Relaxed structures: MgCu2SiTe4

In MgCu2SiTe4, one Si atom in 4 was replaced by Ga or Ge. All runs used one cell of 32 atoms, in which the atoms and the lattice relaxed.

Ga substituting for Si in MgCu2SiTe4 (I-42m), 1 in 4, relaxed in r2SCAN:
{"group": "I-4m2", "cell": {"a": 8.653, "c": 23.866}, "sites": [["Cu", "16j", 0.2466, 0.2501, 0.8747], ["Ga", "2b", 0, 0, 0.5], ["Mg", "4e", 0, 0, 0.2539], ["Mg", "4f", 0, 0.5, 0.5019], ["Si", "2a", 0, 0, 0], ["Si", "2c", 0, 0.5, 0.25], ["Si", "2d", 0, 0.5, 0.75], ["Te", "8i", 0, 0.2322, 0.0663], ["Te", "8i", 0, 0.238, 0.5682], ["Te", "8i", 0, 0.2639, 0.8143], ["Te", "8i", 0, 0.2709, 0.3179]]}

Ga substituting for Si in MgCu2SiTe4 (I-42m), 1 in 4, relaxed in PBEsol:
{"group": "I-4m2", "cell": {"a": 8.599, "c": 23.632}, "sites": [["Cu", "16j", 0.2463, 0.2498, 0.8746], ["Ga", "2b", 0, 0, 0.5], ["Mg", "4e", 0, 0, 0.2545], ["Mg", "4f", 0, 0.5, 0.5017], ["Si", "2a", 0, 0, 0], ["Si", "2c", 0, 0.5, 0.25], ["Si", "2d", 0, 0.5, 0.75], ["Te", "8i", 0, 0.2325, 0.0672], ["Te", "8i", 0, 0.2378, 0.5691], ["Te", "8i", 0, 0.2631, 0.815], ["Te", "8i", 0, 0.2712, 0.3191]]}

Ge substituting for Si in MgCu2SiTe4 (I-42m), 1 in 4, relaxed in r2SCAN:
{"group": "I-4m2", "cell": {"a": 8.692, "c": 23.683}, "sites": [["Cu", "16j", 0.2486, 0.249, 0.8745], ["Ge", "2b", 0, 0, 0.5], ["Mg", "4e", 0, 0, 0.2515], ["Mg", "4f", 0, 0.5, 0.5002], ["Si", "2a", 0, 0, 0], ["Si", "2c", 0, 0.5, 0.25], ["Si", "2d", 0, 0.5, 0.75], ["Te", "8i", 0, 0.2316, 0.0664], ["Te", "8i", 0, 0.2375, 0.5688], ["Te", "8i", 0, 0.2668, 0.8155], ["Te", "8i", 0, 0.2696, 0.3168]]}

Ge substituting for Si in MgCu2SiTe4 (I-42m), 1 in 4, relaxed in PBEsol:
{"group": "I-4m2", "cell": {"a": 8.648, "c": 23.411}, "sites": [["Cu", "16j", 0.2486, 0.2488, 0.8745], ["Ge", "2b", 0, 0, 0.5], ["Mg", "4e", 0, 0, 0.2517], ["Mg", "4f", 0, 0.5, 0.5002], ["Si", "2a", 0, 0, 0], ["Si", "2c", 0, 0.5, 0.25], ["Si", "2d", 0, 0.5, 0.75], ["Te", "8i", 0, 0.2317, 0.0674], ["Te", "8i", 0, 0.2377, 0.5698], ["Te", "8i", 0, 0.2664, 0.8164], ["Te", "8i", 0, 0.2696, 0.3178]]}
